Relaxed structures from a DFT study of the aqueous equilibrium [CrF4(H2O)2]⁻ + F⁻ ⇌ [CrF5(H2O)]²⁻ + H2O

They can include metastable forms and fragments. Learned potentials proposed many of the starting structures.

A dissolved species (1 Cr, 5 F, 2 H and 1 O atoms, charge -2, quartet), relaxed in B3LYP-D4 in a continuum of water:
9
pbc="F F F"
Cr 0.024 0.626 -0.063
F 0.411 2.482 -0.098
F 0.66 0.43 1.744
F -0.648 0.629 -1.865
F 1.766 0.142 -0.727
F -1.756 0.91 0.607
O -0.399 -1.467 -0.01
H 0.287 -1.959 -0.492
H -0.345 -1.793 0.904

A dissolved species (1 Cr, 5 F, 2 H and 1 O atoms, charge -2, quartet), relaxed in B3LYP-D4 in a continuum of water:
9
pbc="F F F"
Cr 0.067 -0.175 0.602
F 1.791 0.624 0.282
F -1.691 -0.946 0.723
F 0.801 -1.902 0.176
F -0.695 1.577 0.843
F 0.393 -0.395 2.456
O -0.292 0.076 -1.489
H -0.902 0.815 -1.65
H 0.529 0.326 -1.944

A dissolved species (1 Cr, 5 F, 2 H and 1 O atoms, charge -2, quartet), relaxed in B3LYP-D4 in a continuum of water:
9
pbc="F F F"
Cr 0.407 -0.46 -0.14
F 1.93 0.56 0.439
F 0.321 -1.313 1.582
F -1.243 -1.322 -0.635
F 1.48 -1.848 -0.862
F 0.393 0.519 -1.799
O -0.81 1.1 0.668
H -1.747 0.851 0.607
H -0.732 1.913 0.14

A dissolved species (1 Cr, 5 F, 2 H and 1 O atoms, charge -2, quartet), relaxed in B3LYP-D4 in a continuum of water:
9
pbc="F F F"
Cr 0.264 -0.121 0.56
F -0.492 1.436 1.395
F 1.337 -0.538 2.068
F 0.9 -1.63 -0.453
F -1.202 -1.188 1.2
F 1.631 0.984 -0.226
O -0.945 0.329 -1.144
H -0.625 1.12 -1.608
H -0.867 -0.391 -1.792

A dissolved species with 12 outer waters (1 Cr, 5 F, 26 H and 13 O atoms, charge -2, quartet), relaxed in B3LYP-D4 in a continuum of water:
45
pbc="F F F"
Cr -0.832 1.135 0.086
F -1.38 2.927 -0.219
F -0.391 1.528 1.941
F -1.246 0.615 -1.702
F 0.972 1.589 -0.447
F -2.608 0.666 0.666
O -0.202 -0.821 0.404
H 0.365 -1.212 -0.341
H 0.34 -0.892 1.228
O 4.736 0.208 -0.679
H 4.933 -0.725 -0.502
H 4.185 0.503 0.089
O -3.123 -1.19 2.544
H -2.937 -0.441 1.935
H -2.898 -1.961 1.99
O 2.476 0.402 -2.337
H 1.899 0.91 -1.722
H 3.329 0.328 -1.852
O -0.454 -2.869 -3.428
H -1.284 -2.483 -3.048
H -0.577 -3.829 -3.38
O 1.513 3.325 2.545
H 0.759 2.709 2.392
H 2.268 2.813 2.198
O -2.563 -1.635 -2.191
H -2.067 -0.795 -2.02
H -2.497 -2.124 -1.341
O 1.257 -1.898 -1.48
H 1.727 -1.131 -1.89
H 0.68 -2.269 -2.19
O 3.019 1.19 1.216
H 2.65 0.535 1.841
H 2.269 1.353 0.593
O 1.199 -0.435 2.706
H 1.045 -0.892 3.546
H 0.592 0.342 2.696
O 0.352 4.883 0.465
H 0.852 4.442 1.185
H -0.289 4.193 0.181
O -2.148 -2.792 0.342
H -1.408 -2.147 0.435
H -1.729 -3.666 0.352
O -4.658 -0.028 -0.944
H -3.949 0.283 -0.338
H -4.176 -0.646 -1.527

A dissolved species with 12 outer waters (1 Cr, 5 F, 26 H and 13 O atoms, charge -2, quartet), relaxed in B3LYP-D4 in a continuum of water:
45
pbc="F F F"
Cr -0.351 0.765 -0.09
F 0.285 2.576 -0.185
F -0.146 0.751 1.836
F -0.554 0.696 -1.989
F 1.476 0.124 -0.215
F -2.158 1.362 0.117
O -1.032 -1.17 -0.062
H -0.575 -1.751 -0.731
H -0.917 -1.658 0.794
O 1.912 -2.342 0.755
H 1.146 -2.481 1.346
H 1.812 -1.407 0.463
O 3.11 0.639 -2.198
H 2.584 0.443 -1.382
H 4.033 0.446 -1.975
O 2.278 0.777 2.914
H 2.154 0.936 3.861
H 1.364 0.705 2.545
O -5.886 1.61 2.589
H -5.694 1.698 3.534
H -5.158 1.044 2.239
O -1.828 -0.494 3.472
H -2.643 -0.405 2.929
H -1.184 0.055 2.965
O -3.847 0.024 1.602
H -4.149 -0.743 1.092
H -3.222 0.512 1.001
O 0.429 -2.807 -1.644
H 0.763 -2.17 -2.318
H 1.094 -2.799 -0.922
O 1.059 -0.776 -3.45
H 0.415 -0.205 -2.956
H 1.927 -0.399 -3.189
O -0.589 -2.57 2.236
H -1.075 -1.934 2.824
H -1.083 -3.402 2.275
O 0.687 -0.561 -6.166
H 0.562 -1.469 -6.479
H 0.82 -0.649 -5.19
O 2.482 3.142 1.342
H 1.691 2.961 0.79
H 2.519 2.371 1.947
O 1.848 3.182 -2.345
H 2.399 2.374 -2.386
H 1.242 3.001 -1.594
